Relaxed structures from a DFT study of Ga on Si's site at the Lomer edge dislocation in Si (Fd-3m)

They can include metastable forms and reference structures, such as a clean host or a free molecule. Learned potentials proposed many of the starting structures, and made any amorphous part.

The defect in the dipole's cell (GaSi559, charge -1), relaxed in r2SCAN:
560
Lattice="19.118 -19.3038 -1.9265 19.1181 19.3038 1.9234 0 0 15.3992" pbc="T T T"
Si 19.2 -17.248 -0.002
Si 21.216 -15.866 -0.002
Si 17.394 -15.837 0.001
Si 15.894 -11.681 -0.001
Si 19.63 -11.738 -0.002
Si 23.471 -11.731 -0.003
Si 12.126 -11.558 -0.002
Si 25.449 -10.365 -0.003
Si 10.194 -10.294 -0.001
Si 14.05 -10.294 -0.001
Si 17.783 -10.319 -0.001
Si 21.552 -10.343 -0.003
Si 8.273 -6.473 -0.001
Si 12.114 -6.473 -0.001
Si 15.826 -6.31 -0.001
Si 19.531 -6.193 -0.002
Si 23.402 -6.16 -0.003
Si 27.361 -6.034 0.011
Si 31.263 -6.034 0.012
Si 10.193 -5.239 -0.001
Si 6.49 -5.024 -0.001
Si 13.897 -5.023 -0.001
Si 17.577 -4.815 -0.002
Si 21.395 -4.805 -0.003
Si 25.294 -4.733 -0.01
Si 33.33 -4.735 -0.009
Si 29.312 -4.582 0.012
Si 9.002 -1.245 -0.001
Si 11.384 -1.245 -0.001
Si 5.412 -0.765 0
Si 14.974 -0.764 -0.001
Si 1.543 -0.708 0
Si 18.845 -0.708 -0.001
Si 22.717 -0.664 -0.003
Si 35.907 -0.663 -0.004
Si 26.635 -0.539 -0.014
Si 31.991 -0.538 -0.013
Si 18.847 -18.593 1.923
Si 17.582 -14.483 1.925
Si 21.395 -14.496 1.923
Si 19.533 -13.105 1.924
Si 23.396 -13.135 1.922
Si 15.825 -12.994 1.924
Si 10.194 -9.013 1.924
Si 14.05 -9.01 1.924
Si 17.784 -8.983 1.923
Si 21.553 -8.952 1.922
Si 25.448 -8.938 1.927
Si 29.312 -8.924 1.924
Si 8.262 -7.748 1.924
Si 12.125 -7.748 1.924
Si 15.893 -7.623 1.924
Si 19.627 -7.561 1.923
Si 23.471 -7.566 1.921
Si 27.368 -7.487 1.923
Si 10.193 -3.993 1.924
Si 6.582 -3.722 1.924
Si 13.805 -3.722 1.924
Si 17.389 -3.459 1.923
Si 21.216 -3.434 1.922
Si 25.165 -3.34 1.918
Si 33.46 -3.34 1.918
Si 29.312 -3.129 1.924
Si 8.505 -2.478 1.924
Si 11.882 -2.479 1.924
Si 4.986 -2.099 1.925
Si 15.401 -2.098 1.923
Si 19.198 -2.052 1.923
Si 23.057 -2.019 1.921
Si 35.567 -2.018 1.92
Si 27.059 -1.891 1.912
Si 31.566 -1.892 1.912
Si 7.939 1.896 1.924
Si 12.447 1.896 1.924
Si 3.939 2.022 1.925
Si 16.448 2.022 1.924
Si 20.306 2.056 1.923
Si 24.095 2.105 1.926
Si 34.53 2.106 1.925
Si 27.625 2.475 1.916
Si 31 2.474 1.918
Si 10.193 3.112 1.924
Si 6.044 3.344 1.924
Si 14.342 3.343 1.924
Si 18.289 3.438 1.924
Si 22.113 3.466 1.926
Si 25.701 3.719 1.923
Si 32.923 3.72 1.922
Si 29.313 3.991 1.922
Si 8.258 7.487 1.924
Si 12.129 7.487 1.924
Si 16.034 7.572 1.924
Si 19.876 7.565 1.924
Si 23.612 7.622 1.923
Si 27.38 7.745 1.923
Si 10.194 8.932 1.923
Si 14.056 8.938 1.923
Si 17.953 8.959 1.924
Si 21.722 8.985 1.923
Si 25.456 9.009 1.923
Si 23.68 12.994 1.923
Si 16.104 13.143 1.924
Si 19.974 13.11 1.924
Si 18.11 14.499 1.922
Si 21.927 14.487 1.923
Si 19.197 -17.25 3.848
Si 21.214 -15.867 3.847
Si 17.388 -15.842 3.848
Si 15.893 -11.68 3.849
Si 19.63 -11.738 3.848
Si 23.468 -11.735 3.849
Si 12.126 -11.557 3.848
Si 25.446 -10.372 3.849
Si 10.194 -10.293 3.849
Si 14.049 -10.294 3.849
Si 17.783 -10.319 3.848
Si 21.552 -10.344 3.847
Si 8.272 -6.473 3.849
Si 12.115 -6.472 3.849
Si 15.826 -6.309 3.848
Si 19.532 -6.193 3.848
Si 23.399 -6.164 3.847
Si 27.352 -6.034 3.846
Si 31.272 -6.035 3.846
Si 10.193 -5.239 3.849
Si 6.489 -5.024 3.849
Si 13.898 -5.023 3.849
Si 17.578 -4.815 3.848
Si 21.396 -4.805 3.847
Si 25.29 -4.736 3.845
Si 33.334 -4.737 3.845
Si 9.002 -1.245 3.849
Si 11.384 -1.245 3.849
Si 5.41 -0.766 3.85
Si 14.976 -0.765 3.848
Si 1.538 -0.709 3.849
Si 18.849 -0.709 3.848
Si 22.723 -0.667 3.847
Si 35.901 -0.666 3.845
Si 26.665 -0.548 3.842
Si 31.96 -0.548 3.842
Si 7.545 0.545 3.849
Si 12.841 0.545 3.849
Si 3.603 0.668 3.849
Si 16.784 0.668 3.848
Si 20.658 0.711 3.847
Si 24.531 0.767 3.847
Si 34.094 0.768 3.846
Si 28.12 1.244 3.844
Si 30.504 1.244 3.846
Si 10.193 4.574 3.849
Si 6.17 4.742 3.849
Si 14.217 4.741 3.849
Si 18.11 4.808 3.849
Si 25.608 5.021 3.847
Si 33.016 5.022 3.846
Si 29.312 5.237 3.847
Si 8.231 6.038 3.849
Si 12.155 6.037 3.849
Si 16.109 6.168 3.849
Si 19.974 6.198 3.849
Si 23.68 6.31 3.848
Si 27.391 6.471 3.848
Si 31.233 6.472 3.847
Si 17.952 10.349 3.849
Si 21.722 10.321 3.848
Si 25.456 10.293 3.848
Si 16.035 11.736 3.848
Si 19.877 11.742 3.848
Si 23.612 11.681 3.848
Si 12.138 11.816 3.85
Si 22.116 15.844 3.848
Si 18.289 15.87 3.848
Si 20.307 17.251 3.848
Si 29.312 -4.564 3.852
Si 21.925 4.82 3.85
Si 14.058 10.366 3.854
Si 18.847 -18.593 5.774
Si 17.581 -14.483 5.771
Si 21.394 -14.498 5.772
Si 19.532 -13.106 5.772
Si 23.393 -13.139 5.772
Si 15.825 -12.994 5.773
Si 10.194 -9.013 5.774
Si 14.05 -9.01 5.774
Si 17.784 -8.983 5.773
Si 21.553 -8.953 5.772
Si 25.45 -8.934 5.772
Si 29.312 -8.924 5.772
Si 8.261 -7.748 5.774
Si 12.125 -7.748 5.774
Si 15.894 -7.622 5.773
Si 19.628 -7.561 5.773
Si 23.47 -7.567 5.772
Si 27.374 -7.479 5.772
Si 10.193 -3.993 5.774
Si 6.582 -3.722 5.774
Si 13.805 -3.722 5.774
Si 17.389 -3.459 5.773
Si 21.217 -3.435 5.773
Si 25.165 -3.341 5.772
Si 33.46 -3.342 5.772
Si 29.313 -3.114 5.773
Si 8.504 -2.478 5.774
Si 11.882 -2.479 5.774
Si 4.985 -2.099 5.774
Si 15.402 -2.098 5.773
Si 19.199 -2.053 5.773
Si 23.058 -2.019 5.773
Si 35.566 -2.019 5.772
Si 27.059 -1.892 5.773
Si 31.565 -1.892 5.772
Si 7.939 1.895 5.774
Si 12.448 1.895 5.774
Si 3.937 2.021 5.774
Si 16.45 2.021 5.773
Si 20.309 2.054 5.773
Si 24.105 2.098 5.773
Si 34.52 2.099 5.771
Si 27.624 2.476 5.771
Si 31 2.475 5.773
Si 10.193 3.111 5.774
Si 6.043 3.343 5.774
Si 14.343 3.342 5.774
Si 18.292 3.436 5.773
Si 22.118 3.461 5.773
Si 25.702 3.721 5.773
Si 32.922 3.721 5.772
Si 29.313 3.991 5.772
Si 8.257 7.484 5.775
Si 12.13 7.484 5.775
Si 16.037 7.568 5.776
Si 19.876 7.565 5.774
Si 23.612 7.623 5.773
Si 27.38 7.746 5.773
Si 10.194 8.929 5.774
Si 14.06 8.932 5.776
Si 17.953 8.958 5.774
Si 21.723 8.985 5.773
Si 25.456 9.009 5.773
Si 23.679 12.994 5.773
Si 16.107 13.138 5.773
Si 19.973 13.11 5.773
Si 18.109 14.499 5.773
Si 21.926 14.487 5.773
Si 19.2 -17.249 7.698
Si 21.215 -15.867 7.698
Si 17.393 -15.838 7.695
Si 15.893 -11.681 7.699
Si 19.629 -11.739 7.697
Si 23.468 -11.735 7.695
Si 12.126 -11.558 7.698
Si 25.445 -10.372 7.695
Si 10.194 -10.294 7.699
Si 14.049 -10.294 7.698
Si 17.783 -10.32 7.698
Si 21.551 -10.345 7.697
Si 8.273 -6.473 7.699
Si 12.115 -6.472 7.699
Si 15.826 -6.31 7.698
Si 19.532 -6.193 7.698
Si 23.399 -6.165 7.698
Si 27.352 -6.034 7.698
Si 31.272 -6.035 7.699
Si 10.193 -5.239 7.699
Si 6.489 -5.024 7.699
Si 13.898 -5.023 7.699
Si 17.578 -4.815 7.698
Si 21.396 -4.805 7.698
Si 25.29 -4.736 7.699
Si 33.334 -4.737 7.7
Si 29.312 -4.564 7.693
Si 9.002 -1.245 7.699
Si 11.384 -1.245 7.699
Si 5.41 -0.766 7.699
Si 14.976 -0.765 7.698
Si 1.538 -0.709 7.7
Si 18.849 -0.709 7.698
Si 22.723 -0.667 7.699
Si 35.901 -0.666 7.698
Si 26.665 -0.548 7.703
Si 31.96 -0.548 7.702
Si 7.545 0.545 7.699
Si 12.841 0.545 7.699
Si 3.603 0.668 7.699
Si 16.784 0.668 7.698
Si 20.658 0.711 7.698
Si 24.531 0.767 7.699
Si 34.094 0.768 7.697
Si 28.12 1.244 7.698
Si 30.504 1.244 7.7
Si 10.193 4.572 7.699
Si 6.169 4.74 7.699
Si 14.218 4.74 7.699
Si 18.112 4.806 7.698
Si 21.925 4.819 7.696
Si 25.609 5.022 7.698
Si 33.015 5.022 7.698
Si 29.313 5.236 7.698
Si 8.231 6.036 7.699
Si 12.156 6.035 7.699
Si 16.112 6.164 7.699
Si 19.974 6.197 7.697
Si 23.681 6.31 7.697
Si 27.392 6.471 7.697
Si 31.233 6.471 7.696
Si 17.953 10.348 7.699
Si 21.722 10.321 7.698
Si 25.456 10.293 7.698
Si 14.056 10.37 7.699
Si 16.036 11.736 7.699
Si 19.877 11.742 7.698
Si 23.612 11.681 7.698
Si 12.131 11.824 7.699
Si 22.115 15.844 7.698
Si 18.288 15.869 7.698
Si 20.306 17.251 7.698
Si 18.851 -18.592 9.623
Si 17.581 -14.484 9.623
Si 21.396 -14.495 9.623
Si 19.532 -13.106 9.623
Si 23.396 -13.135 9.622
Si 15.825 -12.994 9.624
Si 10.194 -9.013 9.624
Si 14.05 -9.01 9.623
Si 17.784 -8.983 9.623
Si 21.553 -8.953 9.622
Si 25.448 -8.938 9.617
Si 29.312 -8.924 9.621
Si 8.261 -7.749 9.624
Si 12.125 -7.748 9.623
Si 15.893 -7.623 9.623
Si 19.627 -7.561 9.623
Si 23.471 -7.567 9.623
Si 27.367 -7.488 9.621
Si 10.193 -3.993 9.624
Si 6.582 -3.722 9.624
Si 13.805 -3.722 9.623
Si 17.388 -3.459 9.623
Si 21.216 -3.434 9.623
Si 25.164 -3.34 9.626
Si 33.46 -3.34 9.626
Si 29.312 -3.128 9.621
Si 8.505 -2.478 9.623
Si 11.882 -2.479 9.624
Si 4.986 -2.099 9.625
Si 15.401 -2.098 9.623
Si 19.198 -2.052 9.624
Si 23.057 -2.018 9.625
Si 35.567 -2.018 9.624
Si 27.058 -1.892 9.633
Si 31.566 -1.892 9.632
Si 7.939 1.896 9.624
Si 12.447 1.895 9.624
Si 3.939 2.022 9.624
Si 16.449 2.022 9.623
Si 20.306 2.055 9.623
Si 24.096 2.104 9.62
Si 34.529 2.105 9.619
Si 27.625 2.475 9.626
Si 31 2.474 9.628
Si 10.193 3.111 9.624
Si 6.044 3.343 9.624
Si 14.343 3.342 9.624
Si 18.29 3.437 9.624
Si 22.113 3.465 9.621
Si 25.701 3.719 9.623
Si 32.923 3.72 9.622
Si 29.313 3.991 9.622
Si 8.257 7.484 9.623
Si 12.13 7.484 9.623
Si 16.038 7.567 9.622
Si 19.877 7.564 9.623
Si 23.612 7.622 9.623
Si 27.38 7.745 9.623
Si 10.194 8.929 9.624
Si 14.06 8.931 9.621
Si 17.954 8.957 9.624
Si 21.723 8.984 9.623
Si 25.456 9.008 9.623
Si 23.679 12.994 9.623
Si 16.107 13.138 9.624
Si 19.973 13.11 9.623
Si 18.109 14.499 9.624
Si 21.926 14.487 9.623
Si 19.201 -17.248 11.548
Si 21.217 -15.866 11.547
Si 17.392 -15.84 11.548
Si 15.894 -11.681 11.548
Si 19.63 -11.738 11.547
Si 23.471 -11.731 11.547
Si 12.126 -11.558 11.548
Si 25.449 -10.365 11.548
Si 10.194 -10.294 11.548
Si 14.05 -10.295 11.548
Si 17.783 -10.319 11.548
Si 21.552 -10.344 11.547
Si 8.273 -6.473 11.549
Si 12.114 -6.473 11.548
Si 15.826 -6.31 11.548
Si 19.531 -6.193 11.547
Si 23.402 -6.16 11.547
Si 27.361 -6.034 11.532
Si 31.263 -6.034 11.532
Si 10.193 -5.239 11.549
Si 6.49 -5.024 11.549
Si 13.897 -5.024 11.548
Si 17.577 -4.815 11.548
Si 21.395 -4.805 11.549
Si 29.312 -4.582 11.533
Si 9.002 -1.245 11.548
Si 11.384 -1.245 11.549
Si 5.412 -0.765 11.549
Si 14.974 -0.764 11.548
Si 1.542 -0.708 11.549
Si 18.845 -0.708 11.548
Si 22.718 -0.664 11.549
Si 35.907 -0.663 11.548
Si 7.546 0.545 11.549
Si 12.84 0.545 11.549
Si 3.605 0.669 11.549
Si 16.782 0.669 11.548
Si 20.655 0.711 11.548
Si 24.521 0.776 11.54
Si 34.104 0.777 11.539
Si 28.118 1.234 11.547
Si 30.506 1.233 11.549
Si 10.193 4.574 11.548
Si 6.17 4.742 11.549
Si 14.217 4.741 11.549
Si 18.11 4.808 11.548
Si 21.925 4.818 11.548
Si 25.608 5.02 11.548
Si 33.016 5.021 11.547
Si 29.312 5.236 11.548
Si 8.232 6.038 11.549
Si 12.155 6.037 11.549
Si 16.109 6.168 11.549
Si 19.974 6.197 11.548
Si 23.68 6.309 11.547
Si 27.391 6.47 11.547
Si 31.233 6.471 11.546
Si 17.953 10.349 11.548
Si 21.722 10.32 11.548
Si 25.456 10.293 11.548
Si 14.059 10.365 11.543
Si 16.035 11.736 11.55
Si 19.877 11.742 11.548
Si 23.612 11.68 11.547
Si 12.139 11.816 11.548
Si 22.116 15.844 11.548
Si 18.289 15.87 11.549
Si 20.308 17.251 11.548
Si 25.294 -4.733 11.554
Si 33.33 -4.734 11.554
Si 26.635 -0.539 11.558
Si 31.99 -0.538 11.557
Si 18.851 -18.592 13.473
Si 17.582 -14.484 13.473
Si 21.396 -14.495 13.472
Si 19.532 -13.106 13.472
Si 23.396 -13.134 13.472
Si 15.825 -12.994 13.473
Si 10.194 -9.013 13.473
Si 14.05 -9.01 13.473
Si 17.784 -8.983 13.473
Si 21.555 -8.952 13.472
Si 25.455 -8.927 13.472
Si 29.312 -8.918 13.472
Si 8.261 -7.748 13.474
Si 12.125 -7.748 13.473
Si 15.893 -7.623 13.473
Si 19.628 -7.561 13.472
Si 23.472 -7.565 13.472
Si 27.378 -7.47 13.471
Si 10.193 -3.993 13.474
Si 6.584 -3.722 13.474
Si 13.803 -3.722 13.473
Si 17.383 -3.458 13.472
Si 21.205 -3.432 13.472
Si 25.152 -3.319 13.472
Si 33.473 -3.32 13.472
Ga 29.314 -3.085 13.472
Si 8.506 -2.478 13.473
Si 11.881 -2.479 13.474
Si 4.989 -2.099 13.474
Si 15.397 -2.097 13.473
Si 19.19 -2.052 13.473
Si 23.045 -2.023 13.472
Si 35.58 -2.023 13.472
Si 27.036 -1.878 13.472
Si 31.59 -1.877 13.472
Si 7.94 1.896 13.474
Si 12.447 1.896 13.474
Si 3.94 2.022 13.474
Si 16.448 2.022 13.473
Si 20.305 2.056 13.473
Si 24.098 2.101 13.473
Si 34.526 2.102 13.471
Si 27.626 2.474 13.471
Si 30.999 2.473 13.473
Si 10.193 3.112 13.474
Si 6.045 3.344 13.474
Si 14.342 3.343 13.474
Si 18.289 3.438 13.473
Si 22.115 3.463 13.473
Si 25.702 3.718 13.472
Si 32.922 3.718 13.472
Si 29.313 3.99 13.472
Si 8.258 7.487 13.473
Si 12.129 7.487 13.473
Si 16.034 7.572 13.474
Si 19.876 7.565 13.473
Si 23.611 7.622 13.472
Si 27.38 7.745 13.472
Si 10.194 8.932 13.475
Si 14.056 8.938 13.474
Si 17.953 8.958 13.474
Si 21.722 8.984 13.473
Si 25.456 9.008 13.473
Si 23.68 12.993 13.472
Si 16.104 13.143 13.474
Si 19.974 13.11 13.473
Si 18.11 14.499 13.474
Si 21.927 14.487 13.473
Si 7.546 0.545 15.399
Si 12.84 0.546 15.398
Si 3.605 0.669 15.399
Si 16.782 0.669 15.398
Si 20.655 0.712 15.398
Si 24.521 0.776 15.406
Si 34.104 0.777 15.404
Si 28.118 1.233 15.395
Si 30.506 1.233 15.396
Si 10.193 4.575 15.398
Si 6.171 4.743 15.398
Si 14.216 4.742 15.398
Si 18.109 4.809 15.398
Si 21.925 4.818 15.398
Si 25.608 5.021 15.397
Si 33.016 5.021 15.396
Si 29.313 5.236 15.397
Si 8.232 6.039 15.398
Si 12.155 6.038 15.398
Si 16.109 6.169 15.399
Si 19.974 6.197 15.398
Si 23.68 6.309 15.397
Si 27.391 6.47 15.397
Si 31.233 6.471 15.396
Si 21.721 10.321 15.397
Si 25.456 10.293 15.397
Si 14.05 10.377 15.398
Si 17.951 10.35 15.398
Si 16.034 11.738 15.398
Si 19.877 11.742 15.398
Si 23.612 11.68 15.397
Si 12.128 11.834 15.398
Si 22.122 15.844 15.398
Si 18.301 15.872 15.398
Si 20.315 17.251 15.398
